Relaxed point defects in CuIn2AsTe2 (Cc)

Each is one defect in a periodic cell, named by the atoms that it adds and removes. Nearby atoms may have rearranged, and its site needn't be the most stable one. Unless it was free, the lattice is the bulk crystal's, which may come from another functional.

One Te vacancy (As8Cu8In16Te15, charge +2), relaxed in r2SCAN+rVV10:
47
Lattice="-6.2821 6.5481 7.1092 -6.2821 -6.5481 7.1092 8.8225 6.5481 7.128" pbc="T T T"
Cu -1.075 -1.046 3.596
In -1.34 3.384 3.711
Te 1.42 3.341 4.394
Te -2.409 0.902 4.545
Cu -2.132 1.474 6.955
In -2.46 5.577 7.027
In 5.106 5.644 7.03
Cu -6.169 -5.503 7.106
In -6.356 3.201 7.225
In 1.215 3.176 7.26
As -0.109 1.054 7.978
Te -3.644 3.157 8.023
Te 3.971 3.155 7.967
Te 0.149 5.618 8.129
Te 7.7 5.623 8.171
In 3.825 7.484 10.542
In -7.525 0.857 10.58
In 0.056 0.937 10.582
In -3.673 7.431 10.567
Cu 0.162 5.472 10.684
In 3.723 3.322 10.803
In -3.805 3.4 10.857
In -0.042 9.904 10.856
Cu -3.589 -1.076 11.274
As 2.405 5.471 11.419
As -8.985 -1.078 11.528
As -1.32 -1.058 11.528
Te -8.614 3.409 11.502
Te -1.065 3.388 11.545
As -5.154 5.504 11.503
Te 2.711 9.933 11.535
Te 2.653 0.916 11.693
Te -4.93 0.968 11.664
Te -1.091 7.462 11.685
In 2.158 5.673 13.964
In -4.901 5.721 14.08
Cu -4.889 1.067 14.23
In -8.532 2.699 14.205
Cu -1.118 7.577 14.241
In -1.328 3.144 14.378
As -2.67 1.036 15.049
As -10.248 1.016 15.069
Te -5.98 3.229 15.118
Te 1.458 3.159 15.099
As 1.077 7.689 15.115
Te -2.343 5.599 15.265
Cu -2.36 5.49 17.819

One Te vacancy (As8Cu8In16Te15, charge -2), loosely relaxed in r2SCAN+rVV10:
47
Lattice="-6.2821 6.5481 7.1092 -6.2821 -6.5481 7.1092 8.8225 6.5481 7.128" pbc="T T T"
Cu -1.155 -1.152 3.575
Te 1.379 3.261 4.409
Te -2.383 0.951 4.461
Cu -2.561 1.111 7.025
In 5 5.594 7.028
In -2.436 5.716 7.036
In -4.855 -0.254 7.131
Cu -6.166 -5.434 7.202
In 1.125 3.022 7.278
In -3.136 -2.84 7.59
As -0.333 0.915 7.93
Te -3.669 3.248 7.911
Te 3.959 3.036 7.971
Te 7.627 5.639 8.129
Te 0.223 5.543 8.168
In -7.596 0.943 10.452
In -3.72 7.342 10.472
In 3.779 7.368 10.488
In -7.642 -3.137 10.641
In 0.035 0.875 10.552
In -0.012 9.836 10.728
In -3.819 3.352 10.761
In 3.743 3.442 10.832
Cu 0.351 5.473 10.797
Cu -3.612 -1.166 11.094
As -8.93 -1.054 11.523
As -1.341 -1.146 11.499
Te -1.058 3.374 11.509
As -5.196 5.433 11.503
Te 2.707 9.906 11.521
Te -4.938 0.907 11.597
Te -8.661 3.345 11.649
Te 2.636 0.955 11.695
Te -1.108 7.427 11.677
As 2.53 5.518 11.815
In -5.047 5.522 14.134
Cu -4.947 1.07 14.196
Cu -0.956 7.496 14.282
In -1.159 3.139 14.391
In 2.3 9.684 14.399
As -10.169 1.125 15.015
As -2.693 1.109 14.99
Te -6.34 3.126 15.016
Te 1.575 3.396 14.986
As 1.342 7.328 14.967
Te -2.399 5.552 15.232
Cu -2.339 5.509 17.832

One As vacancy (As7Cu8In16Te16, charge -3), relaxed in r2SCAN+rVV10:
47
Lattice="-6.2821 6.5481 7.1092 -6.2821 -6.5481 7.1092 8.8225 6.5481 7.128" pbc="T T T"
Cu -0.966 -1.069 3.498
Te -2.311 0.929 4.522
Te 1.464 3.34 4.48
Cu -5.845 -5.409 6.94
In 5.198 5.683 6.993
In -6.165 -0.833 7.07
Cu -2.303 0.936 7.109
In -6.306 3.11 7.293
In 1.104 3.298 7.298
In -3.188 5.966 7.289
In -3.592 -4.002 7.54
As -0.077 1.039 7.913
Te -3.557 3.033 7.951
Te 3.958 3.261 7.971
Te 7.91 5.709 8.042
Te -3.58 -1.041 8.119
Te -0.079 5.674 8.147
In -3.454 7.513 10.139
In 0.063 0.893 10.515
In 3.872 7.453 10.593
Cu -3.623 -1.061 10.708
In -7.533 0.94 10.688
Cu 0.198 5.541 10.707
In -3.868 3.384 10.776
In 3.899 3.48 10.817
In -7.561 -3.082 10.856
As -5.019 5.622 11.422
As -1.356 -1.079 11.496
Te 2.735 0.986 11.52
Te -1.047 3.38 11.509
Te 2.725 9.941 11.542
Te -8.531 3.46 11.62
As 2.413 5.496 11.563
As -8.93 -1.049 11.664
Te -4.862 0.941 11.748
Te -1.042 7.515 11.796
In -5.018 5.513 14.058
Cu -4.931 1.082 14.362
In -1.246 3.123 14.356
Cu -1.112 7.632 14.361
Te -6.372 3.124 15.022
As -2.639 1.034 15.074
Te 1.556 3.126 15.075
Te -2.368 5.542 15.217
As 1.115 7.602 15.18
In -6.308 3.339 17.828
Cu -2.233 5.467 17.789

One As vacancy (As7Cu8In16Te16, charge -1), relaxed in r2SCAN+rVV10:
47
Lattice="-6.2821 6.5481 7.1092 -6.2821 -6.5481 7.1092 8.8225 6.5481 7.128" pbc="T T T"
Cu -1.017 -1.119 3.651
In -1.275 3.502 3.869
Te 1.524 3.245 4.32
Te -2.32 0.948 4.516
In -6.173 -0.81 7.037
In 5.138 5.665 6.994
Cu -2.237 1.005 7.066
In 1.223 3.198 7.185
In -6.316 3.114 7.259
In -2.792 5.811 7.415
In -3.078 -3.691 7.616
As -0.047 1.057 7.946
Te -3.569 3.021 7.957
Te 3.989 3.201 7.97
Te -3.596 -0.864 8.122
Te 0.116 5.607 8.084
Te 7.772 5.601 8.179
In -3.548 7.264 9.944
In 0.082 0.901 10.571
In -7.571 0.959 10.642
In 3.865 7.457 10.587
Cu -3.645 -1.064 10.699
Cu 0.188 5.54 10.651
In -3.858 3.319 10.782
In 3.813 3.471 10.829
As -5.04 5.551 11.415
As -1.385 -1.065 11.493
Te -1.051 3.396 11.506
As 2.379 5.52 11.547
Te 2.702 9.942 11.53
Te -1.17 7.499 11.61
As -8.983 -0.968 11.743
Te -4.92 0.913 11.73
Te 2.749 0.975 11.663
Te -8.625 3.408 11.719
Cu 2.386 1.11 14.143
In -4.95 5.602 14.075
Cu -1.132 7.594 14.213
Cu -4.882 1.099 14.318
In -1.244 3.137 14.349
Te -6.242 3.177 15.006
As -2.627 1.058 15.074
As 1.067 7.613 15.105
Te 1.504 3.25 15.182
Te -2.325 5.57 15.243
In -6.321 3.376 17.822
Cu -2.266 5.481 17.818

One As vacancy (As7Cu8In16Te16, charge -2, atomic moments summing to 0.7 μB), relaxed in r2SCAN+rVV10:
47
Lattice="-6.2821 6.5481 7.1092 -6.2821 -6.5481 7.1092 8.8225 6.5481 7.128" pbc="T T T"
Cu -0.988 -1.085 3.545
Te 1.497 3.306 4.421
Te -2.306 0.94 4.524
Cu -5.779 -5.419 7.023
In 5.19 5.695 6.998
In -6.183 -0.832 7.06
Cu -2.271 0.965 7.099
In -6.31 3.122 7.282
In 1.137 3.277 7.258
In -3.167 5.972 7.326
In -3.475 -3.892 7.508
As -0.058 1.049 7.939
Te -3.56 3.042 7.944
Te 3.965 3.251 7.96
Te -3.588 -0.973 8.113
Te -0.058 5.654 8.111
Te 7.901 5.709 8.083
In -3.519 7.404 10.144
In 0.083 0.901 10.554
In 3.874 7.453 10.593
Cu -3.629 -1.057 10.7
In -7.557 0.947 10.664
Cu 0.205 5.548 10.67
In -3.85 3.348 10.769
In 3.867 3.472 10.806
In -7.549 -3.07 10.872
As -5.039 5.561 11.442
As -1.367 -1.066 11.499
Te -1.04 3.394 11.51
Te 2.71 9.937 11.532
Te 2.766 0.982 11.595
Te -8.571 3.435 11.649
As 2.406 5.502 11.552
As -8.951 -1.028 11.67
Te -4.888 0.929 11.736
Te -1.079 7.497 11.743
In -5.018 5.526 14.087
Cu -4.935 1.079 14.345
Cu -1.141 7.608 14.321
In -1.235 3.118 14.354
Te -6.371 3.124 15.021
As -2.648 1.046 15.074
Te 1.567 3.133 15.095
As 1.085 7.613 15.139
Te -2.363 5.536 15.227
In -6.323 3.355 17.828
Cu -2.253 5.472 17.792

One Cu vacancy (As8Cu7In16Te16, charge -1), relaxed in r2SCAN+rVV10:
47
Lattice="-6.2821 6.5481 7.1092 -6.2821 -6.5481 7.1092 8.8225 6.5481 7.128" pbc="T T T"
Cu -1.108 -1.039 3.515
Te 1.429 3.377 4.411
Te -2.372 0.954 4.564
In -2.485 5.699 7.037
Cu -2.372 1.045 7.137
In 5.151 5.657 7.051
In 1.2 3.158 7.249
In -6.384 3.191 7.285
As -0.147 1.051 7.958
Te -3.601 3.169 7.966
Te 3.961 3.175 7.977
Te -3.63 -0.962 8.128
Te 0.14 5.606 8.141
Te 7.767 5.686 8.08
In -3.7 7.448 10.487
In -7.509 0.912 10.568
In 0.123 0.888 10.568
In 3.833 7.437 10.587
Cu -3.601 -1.057 10.707
Cu 0.17 5.493 10.719
In -7.615 -3.135 10.758
In 3.71 3.341 10.826
In -3.825 3.394 10.81
In -0.047 9.945 10.823
As -8.955 -1.048 11.524
As -1.382 -1.039 11.536
Te -8.618 3.408 11.516
Te -1.07 3.371 11.539
As -5.173 5.508 11.493
As 2.391 5.472 11.54
Te 2.709 9.931 11.551
Te -4.89 0.943 11.686
Te -1.121 7.495 11.689
Te 2.646 0.962 11.783
In -4.953 5.655 14.106
In 2.555 5.583 14.167
Cu -4.858 1.054 14.263
Cu -1.085 7.599 14.27
In -8.869 3.105 14.374
In -1.25 3.161 14.403
As -10.335 1.061 15.005
As -2.633 1.058 15.081
Te 1.491 3.064 15.089
Te -6.103 3.173 15.083
As 1.137 7.591 15.082
Te -2.354 5.602 15.266
Cu -2.369 5.546 17.851

One In vacancy (As8Cu8In15Te16, charge -3), loosely relaxed in r2SCAN+rVV10:
47
Lattice="-6.2821 6.5481 7.1092 -6.2821 -6.5481 7.1092 8.8225 6.5481 7.128" pbc="T T T"
Cu -1.186 -0.905 3.653
Te 1.25 3.385 4.306
Te -2.28 1.272 4.477
In -2.501 5.646 6.811
Cu -2.379 1.059 7.025
In 5.081 5.679 7.028
Cu -6.157 -5.41 7.123
In 1.186 3.191 7.086
In -2.616 -3.381 7.228
In -6.385 3.142 7.287
As -0.157 1.096 7.934
Te -3.618 3.176 7.992
Te 3.936 3.173 7.964
Te -3.635 -0.918 8.112
Te 0.106 5.588 8.12
Te 7.696 5.631 8.157
In 0.105 0.909 10.544
In -7.666 0.723 10.649
In -3.75 7.574 10.585
Cu -3.655 -1.107 10.727
Cu 0.171 5.483 10.7
In 3.99 7.438 10.65
In -3.872 3.4 10.829
In 3.725 3.405 10.832
In -0.057 9.948 10.843
As -8.69 -1.539 11.417
As -1.41 -1.02 11.511
Te -8.613 3.411 11.498
Te -1.075 3.37 11.545
As -5.188 5.546 11.501
As 2.396 5.528 11.523
Te 2.697 9.945 11.557
Te -4.933 0.948 11.681
Te 2.731 0.907 11.672
Te -1.122 7.482 11.69
In -4.958 5.678 14.119
In 2.522 5.54 14.158
Cu -4.852 1.036 14.268
Cu -1.082 7.577 14.282
In -1.156 3.135 14.425
As -10.194 1.025 15.044
As -2.637 1.089 15.124
Te -6.117 3.176 15.089
As 1.131 7.568 15.128
Te 1.485 3.178 15.275
Te -2.359 5.564 15.272
Cu -2.097 5.471 17.919

One interstitial Te atom (As8Cu8In16Te17, charge -2), loosely relaxed in r2SCAN+rVV10:
49
Lattice="-6.2821 6.5481 7.1092 -6.2821 -6.5481 7.1092 8.8225 6.5481 7.128" pbc="T T T"
Cu -1.14 -1.058 3.545
In -1.238 3.375 3.811
Te -2.416 0.933 4.529
Te 1.509 3.409 4.506
In -2.864 5.425 6.932
Cu -6.211 -5.53 7.092
In -6.074 -0.848 7.114
Cu -2.394 1.13 7.09
In 5.003 5.695 7.069
In 1.346 3.263 7.359
Te -4.196 2.936 7.647
As -0.207 1.242 8.007
Te 4.132 3.086 8.003
Te -7.05 -3.345 8.136
Te 7.62 5.59 8.104
Te -3.483 -0.922 8.188
Te 1.183 5.897 8.255
Te -1.439 4.407 9.041
In -3.796 7.415 10.541
In -7.498 0.924 10.588
In -3.624 3.548 10.599
In 3.733 7.407 10.631
In -0.033 1.095 10.672
Cu -3.612 -1.005 10.759
In 3.698 3.416 10.811
Cu 0.109 5.471 10.834
As -8.975 -1.084 11.448
Te 2.541 9.953 11.406
Te -4.834 1.108 11.523
Te -8.661 3.391 11.529
As -5.221 5.452 11.495
As -1.403 -0.974 11.559
Te 2.634 0.96 11.677
As 2.343 5.466 11.677
Te -1.17 7.525 11.655
Te -0.947 3.344 12.165
Cu -4.692 1.434 13.997
In -5.133 5.766 14.102
Cu -1.193 7.431 14.192
In 1.98 9.594 14.185
In -8.95 3.106 14.349
As -10.295 1.007 15.033
Te -6.208 3.224 15
In -1.031 3.213 14.96
As -2.624 1.173 15.144
As 0.971 7.404 15.115
Te -2.562 5.592 15.245
In -6.471 3.442 17.821
Cu -2.399 5.51 17.801

One interstitial Te atom (As8Cu8In16Te17, charge -1, atomic moments summing to 0.7 μB), loosely relaxed in r2SCAN+rVV10:
49
Lattice="-6.2821 6.5481 7.1092 -6.2821 -6.5481 7.1092 8.8225 6.5481 7.128" pbc="T T T"
Cu -1.137 -1.061 3.555
In -1.276 3.368 3.856
Te 1.48 3.411 4.492
Te -2.41 0.91 4.563
In -3.009 5.559 6.863
Cu -6.282 -5.437 7.114
In -6.078 -0.876 7.15
Cu -2.391 1.091 7.113
In 5.064 5.689 7.058
In 1.368 3.205 7.339
Te -4.117 2.954 7.684
As -0.189 1.197 7.988
Te 4.148 3.093 7.992
Te 7.652 5.613 8.125
Te -3.493 -0.941 8.211
Te 1.173 5.829 8.306
Te -1.459 4.591 8.885
In -3.772 7.42 10.545
In -7.476 0.924 10.591
In 0.007 0.997 10.623
In -3.635 3.554 10.593
In 3.761 7.42 10.657
Cu -3.623 -1.002 10.773
In 3.719 3.396 10.802
Cu 0.193 5.433 10.823
As -8.997 -1.064 11.415
Te -8.646 3.388 11.525
As -5.215 5.464 11.487
Te 2.559 9.929 11.467
As -1.406 -1.006 11.56
Te -4.825 1.103 11.574
Te 2.632 0.963 11.703
As 2.406 5.454 11.706
Te -1.143 7.479 11.652
Te -0.96 3.336 11.971
Cu -4.674 1.384 14.07
In -5.125 5.723 14.089
Cu -1.173 7.437 14.192
In -8.917 3.123 14.344
In 2.023 9.612 14.26
In -1.167 3.256 14.742
Te -6.182 3.202 15.038
As -10.37 1.115 15.055
As 0.99 7.415 15.118
As -2.572 1.146 15.162
Te 1.573 3.232 15.278
Te -2.562 5.621 15.272
Cu -2.435 5.487 17.826
In -6.451 3.41 17.863

One interstitial As atom (As9Cu8In16Te16, charge +1), loosely relaxed in r2SCAN+rVV10:
49
Lattice="-6.2821 6.5481 7.1092 -6.2821 -6.5481 7.1092 8.8225 6.5481 7.128" pbc="T T T"
Cu -1.014 -0.975 3.54
In -1.381 3.365 3.691
Te 1.344 3.311 4.441
Te -2.435 0.917 4.488
Cu -2.525 1.071 7.015
In -2.453 5.651 6.999
In 5.052 5.581 7.07
In -6.33 3.182 7.246
In 1.169 3.141 7.298
Cu -6.061 -5.457 7.474
As -0.308 1.057 7.814
Te 3.954 3.132 8.023
Te -3.594 3.193 7.963
Te -3.66 -0.949 8.107
Te 0.132 5.598 8.128
Te 7.679 5.61 8.118
As 2.077 0.466 9.736
In -0.431 0.552 10.462
In -7.454 0.921 10.543
Cu -3.799 -1.139 10.645
In -3.609 7.478 10.613
In 3.765 7.49 10.556
Cu 0.156 5.375 10.681
In -3.778 3.365 10.817
In 3.975 3.552 10.85
In 0.002 9.89 10.838
As -8.922 -1.029 11.494
Te -1.01 3.219 11.483
Te -8.411 3.453 11.537
As -5.09 5.509 11.456
As 2.372 5.487 11.496
Te 2.75 10.015 11.54
As -1.649 -1.355 11.617
Te -4.875 0.925 11.674
Te -1.021 7.412 11.705
Te 3.058 1.165 12.028
In -5.001 5.651 14.056
In 2.584 5.691 14.089
Cu -4.902 1.041 14.23
Cu -1.061 7.625 14.249
In -1.251 3.006 14.321
In -8.785 3.202 14.353
As -2.698 1.008 15.059
As -10.075 1.097 15.127
Te -6.047 3.176 15.104
Te 1.468 3.219 15.102
Te -2.262 5.54 15.123
As 1.145 7.633 15.071
Cu -2.317 5.664 17.77

One interstitial As atom (As9Cu8In16Te16, charge +3), loosely relaxed in r2SCAN+rVV10:
49
Lattice="-6.2821 6.5481 7.1092 -6.2821 -6.5481 7.1092 8.8225 6.5481 7.128" pbc="T T T"
Cu -1.137 -0.997 3.55
In -1.313 3.391 3.693
Te 1.45 3.352 4.423
Te -2.349 0.958 4.67
In -2.447 5.674 6.988
In 5.013 5.679 7.091
Cu -6.129 -5.485 7.175
Cu -2.35 0.977 7.275
In 1.174 3.256 7.263
Te -3.789 -1.119 8.008
Te -3.653 3.218 7.957
Te 3.919 3.166 7.966
As -0.04 1.067 8.051
Te 7.66 5.643 8.122
Te 0.126 5.664 8.139
As -2.536 0.72 9.702
In -7.565 0.89 10.543
In -3.64 7.434 10.575
Cu -3.575 -1.158 10.697
In 0.343 1.016 10.674
Cu 0.167 5.51 10.697
In 3.853 7.492 10.667
In 3.788 3.428 10.809
In -3.863 3.484 10.836
As -8.959 -1.081 11.503
As -1.233 -1.003 11.502
Te -8.567 3.413 11.504
Te -1.066 3.424 11.547
As 2.386 5.493 11.491
As -5.22 5.573 11.497
Te 2.702 9.992 11.542
Te -4.913 0.937 11.692
Te -1.079 7.509 11.696
Te 2.862 0.958 11.764
In -4.96 5.63 14.093
In 2.297 5.665 14.077
Cu -4.8 1.021 14.241
Cu -1.13 7.634 14.237
In -8.746 3.007 14.302
In -1.326 3.182 14.389
In 2.402 9.748 14.352
Te -6.039 3.146 15.027
As -10.212 1.036 15.1
Te 1.427 3.144 15.102
As 1.053 7.68 15.096
As -2.645 1.099 15.162
Te -2.372 5.65 15.22
In -6.294 3.341 17.836
Cu -2.322 5.484 17.755

One interstitial As atom (As9Cu8In16Te16, charge -1), relaxed in r2SCAN+rVV10:
49
Lattice="-6.2821 6.5481 7.1092 -6.2821 -6.5481 7.1092 8.8225 6.5481 7.128" pbc="T T T"
Cu -1.125 -1.063 3.526
Te -2.325 0.985 4.509
Te 1.527 3.352 4.469
In -1.274 3.577 5.076
In -2.949 5.918 6.863
In 5.097 5.681 7.018
In -6.111 -1.022 7.097
Cu -2.362 1.01 7.059
In 1.64 2.938 7.281
Te -3.94 2.988 7.849
As -1.232 4.245 7.758
As -0.103 1.041 7.879
Te 4.34 3.041 7.982
Te 7.689 5.654 8.093
Te -3.518 -0.952 8.187
Te 0.999 5.53 8.242
In -7.575 0.844 10.524
In 0.041 0.898 10.491
In -3.784 7.393 10.54
In 3.897 7.502 10.55
Cu -3.602 -1.064 10.739
In -3.858 3.319 10.65
Cu 0.372 5.45 10.743
In 3.786 3.393 10.78
In -0.124 9.907 10.781
As -9.143 -1.038 11.39
Te -1.079 3.403 11.419
As -5.2 5.397 11.442
As -1.385 -1.042 11.52
Te -8.589 3.369 11.536
Te -1.116 7.385 11.532
Te 2.612 9.916 11.503
Te -4.938 0.913 11.635
As 2.548 5.51 11.62
Te 2.618 0.984 11.652
In -5.069 5.527 14.049
Cu -1.074 7.354 14.085
Cu -4.714 1.139 14.152
Cu 2.396 1.273 14.193
In -1.12 3.241 14.286
In 2.167 9.642 14.335
In -8.891 3.137 14.367
As -2.527 1.178 15.033
As 1.087 7.413 15.032
As -10.513 1.251 15.1
Te -6.155 3.053 15.063
Te -2.496 5.545 15.148
Te 1.414 3.294 15.377
Cu -2.535 5.491 17.697

One interstitial As atom (As9Cu8In16Te16, charge -3), loosely relaxed in r2SCAN+rVV10:
49
Lattice="-6.2821 6.5481 7.1092 -6.2821 -6.5481 7.1092 8.8225 6.5481 7.128" pbc="T T T"
Cu -1.097 -1.125 3.477
Te -2.46 0.9 4.211
Te 1.635 3.417 4.278
In -1.23 3.329 5.523
Cu -2.293 1.042 6.784
In -2.928 5.821 6.829
In 5.084 5.668 6.997
In -6.149 -1.082 7.08
In 1.51 3.147 7.106
Te -3.934 2.969 7.625
As -0.143 1.228 7.905
Te -3.48 -0.879 8.031
Te 4.22 3.053 7.967
Te 7.702 5.599 8.03
Te 0.915 5.663 8.216
Te -7.325 -3.286 8.382
As -1.508 4.553 8.582
In 0.116 0.888 10.523
In -3.611 3.639 10.46
In 3.724 7.292 10.547
In -3.707 7.441 10.477
Cu -3.563 -0.94 10.607
In -7.507 0.744 10.573
Cu 0.139 5.306 10.673
In 3.794 3.35 10.788
In -0.146 9.891 10.761
As -8.97 -1.251 11.391
As -5.181 5.494 11.45
Te 2.597 9.842 11.447
As -1.381 -1.039 11.492
Te -4.827 1.12 11.479
Te -8.563 3.315 11.482
As 2.349 5.349 11.614
Te -1.084 7.373 11.611
Te 2.692 0.934 11.704
Te -1.025 3.255 11.751
Cu -4.746 1.231 14.014
In -5.073 5.711 14.073
Cu 2.398 1.284 14.22
Cu -1.084 7.361 14.168
In -8.897 3.146 14.32
In 2.161 9.583 14.285
In -1.085 3.167 14.57
As -2.608 1.112 15.049
As -10.48 1.224 15.017
Te -6.154 3.149 15.019
As 1.09 7.381 15.068
Te -2.496 5.542 15.245
Cu -2.406 5.442 17.822

One interstitial As atom (As9Cu8In16Te16, charge +2, atomic moments summing to 0.6 μB), loosely relaxed in r2SCAN+rVV10:
49
Lattice="-6.2821 6.5481 7.1092 -6.2821 -6.5481 7.1092 8.8225 6.5481 7.128" pbc="T T T"
Cu -1.089 -1.023 3.598
Te 1.468 3.375 4.397
Te -2.345 0.968 4.594
In -2.461 5.699 6.976
Cu -2.349 1.034 7.149
In 5.081 5.651 7.145
Cu -6.123 -5.468 7.172
In 1.21 3.283 7.235
Te -3.65 3.242 7.9
Te -3.81 -1.079 7.976
As -0.026 1.093 7.982
Te 3.931 3.165 8.004
Te 0.1 5.656 8.15
Te 7.712 5.655 8.175
As -2.399 0.622 9.533
In -7.537 0.915 10.569
In -3.662 7.427 10.572
In 3.837 7.485 10.635
Cu -3.577 -1.084 10.717
In 0.285 0.934 10.658
Cu 0.135 5.505 10.707
In -7.577 -3.124 10.8
In -3.823 3.379 10.788
In 3.747 3.423 10.836
In -0.038 9.9 10.794
As -8.956 -1.057 11.496
Te -8.6 3.428 11.518
As -5.159 5.499 11.491
As 2.358 5.506 11.49
Te 2.69 9.961 11.545
As -1.274 -1.05 11.607
Te -1.048 3.396 11.556
Te -4.942 0.935 11.728
Te -1.102 7.497 11.716
Te 2.815 0.942 11.756
In -4.926 5.638 14.08
In 2.274 5.702 14.075
Cu -4.853 1.042 14.285
In -8.738 3.056 14.323
Cu -1.15 7.614 14.263
In -1.34 3.156 14.393
In 2.413 9.764 14.353
As -10.203 1.075 15.093
As -2.661 1.064 15.138
Te -6.045 3.183 15.078
Te 1.427 3.163 15.093
As 1.039 7.712 15.113
Te -2.366 5.618 15.254
Cu -2.335 5.466 17.798

One interstitial In atom (As8Cu8In17Te16, charge +3), relaxed in r2SCAN+rVV10:
49
Lattice="-6.2821 6.5481 7.1092 -6.2821 -6.5481 7.1092 8.8225 6.5481 7.128" pbc="T T T"
Cu -1.084 -1.034 3.684
In -1.322 3.309 3.716
Te 1.422 3.397 4.4
Te -2.432 0.914 4.572
In -4.93 5.516 6.31
In -6.14 -0.941 7.039
In 5.072 5.67 7.011
Cu -2.406 1.123 7.12
In -1.969 5.784 7.108
Cu -6.115 -5.462 7.18
In -2.563 -3.281 7.206
In 1.29 3.092 7.228
As -0.186 1.095 7.939
Te -3.622 3.262 7.925
Te 4.022 3.155 7.961
Te -3.588 -0.877 8.192
Te 7.699 5.55 8.208
Te 0.467 5.581 8.258
In -0.086 0.925 10.536
In 3.83 7.388 10.534
In -7.516 0.935 10.574
In -3.769 7.428 10.631
Cu -3.635 -1.04 10.744
In -3.869 3.393 10.838
In 3.749 3.488 10.758
Cu 0.144 5.492 10.785
In -0.168 9.913 10.812
As -1.429 -1.055 11.538
Te -8.635 3.404 11.495
Te -1.124 3.41 11.537
As -8.851 -1.074 11.635
Te 2.55 1.09 11.623
As -5.175 5.482 11.597
As 2.357 5.505 11.581
Te 2.599 9.821 11.565
Te -4.923 0.933 11.679
Te -1.167 7.454 11.715
Cu -4.829 1.1 14.224
In -5.013 5.632 14.221
Cu -1.177 7.519 14.276
In -1.28 3.181 14.376
In 2.309 9.484 14.448
As -10.05 1.045 15.071
As -2.628 1.095 15.059
Te -6.126 3.126 15.097
Te 1.477 3.166 15.124
As 1.02 7.393 15.113
Te -2.382 5.574 15.374
Cu -2.367 5.492 17.959

One interstitial In atom (As8Cu8In17Te16, charge +1), relaxed in r2SCAN+rVV10:
49
Lattice="-6.2821 6.5481 7.1092 -6.2821 -6.5481 7.1092 8.8225 6.5481 7.128" pbc="T T T"
Cu -1.129 -1.041 3.55
In -1.291 3.403 3.696
Te 1.446 3.356 4.434
Te -2.361 0.955 4.547
In -2.43 5.69 6.952
Cu -2.393 1.056 7.094
In 5.065 5.656 7.071
Cu -6.106 -5.483 7.179
In 1.207 3.176 7.268
Te -3.7 3.285 7.856
Te -3.745 -1.074 8.011
As -0.086 1.043 7.995
Te 3.952 3.158 7.983
Te 7.684 5.637 8.128
Te 0.12 5.59 8.154
In -2.5 1.052 9.767
In -7.549 0.895 10.521
In -3.673 7.445 10.565
In 3.85 7.459 10.584
In 0.33 0.906 10.675
Cu 0.157 5.51 10.711
Cu -3.61 -1.111 10.759
In 3.77 3.44 10.809
In -0.038 9.897 10.796
In -3.815 3.47 10.867
As -8.958 -1.073 11.475
Te -8.594 3.397 11.496
As -5.21 5.543 11.497
As 2.376 5.506 11.482
Te 2.697 9.935 11.512
As -1.293 -1.065 11.56
Te -0.972 3.441 11.663
Te -1.112 7.488 11.701
Te -5.011 0.945 11.76
Te 2.861 0.958 11.762
In -4.933 5.649 14.098
In 2.451 5.635 14.076
Cu -4.9 1.038 14.317
In -8.801 3.086 14.313
Cu -1.118 7.601 14.255
In 2.381 9.74 14.323
In -1.294 3.156 14.459
As -10.177 1.045 15.082
As -2.676 1.063 15.094
Te -6.088 3.185 15.077
Te 1.464 3.152 15.113
As 1.091 7.623 15.056
Te -2.362 5.616 15.254
Cu -2.342 5.456 17.793

Te in place of one Cu atom (As8Cu7In16Te17, charge +3), relaxed in r2SCAN+rVV10:
48
Lattice="-6.2821 6.5481 7.1092 -6.2821 -6.5481 7.1092 8.8225 6.5481 7.128" pbc="T T T"
Cu -1.096 -1.079 3.721
In -1.323 3.36 3.915
Te 1.441 3.417 4.454
Te -2.415 0.901 4.591
In 4.977 5.671 6.948
In -2.389 5.54 6.979
Te -6.056 -5.434 7.115
Cu -2.377 1.053 7.125
In -2.494 -3.239 7.217
In -6.278 3.073 7.21
In 1.221 3.174 7.296
As -0.157 1.068 7.905
Te 3.993 3.176 7.949
Te -3.571 3.157 7.988
Te -3.63 -0.905 8.169
Te 0.157 5.613 8.157
Te 7.542 5.393 8.306
In -7.453 0.854 10.545
In -0.06 0.905 10.493
In 3.828 7.456 10.574
Cu -3.631 -1.043 10.716
Cu 0.136 5.496 10.698
In -3.8 3.36 10.824
In 3.78 3.514 10.754
In -3.748 7.454 10.808
In -0.065 9.92 10.817
Te 2.72 0.916 11.226
As -1.408 -1.072 11.482
As -8.968 -1.049 11.518
Te -8.616 3.336 11.515
Te -1.047 3.382 11.516
As 2.346 5.512 11.504
Te 2.688 9.923 11.528
As -5.161 5.431 11.562
Te -4.886 0.934 11.693
Te -1.095 7.48 11.699
In 2.662 5.771 14.072
Cu -4.902 1.036 14.236
In -4.979 5.632 14.162
Cu -1.11 7.603 14.24
In -1.423 3.113 14.302
As -2.713 1.038 15.091
Te -6.073 3.147 15.098
As 1.093 7.609 15.074
As -9.863 1.072 15.241
Te -2.336 5.589 15.2
Te 1.256 3.502 15.28
Cu -2.299 5.358 17.729
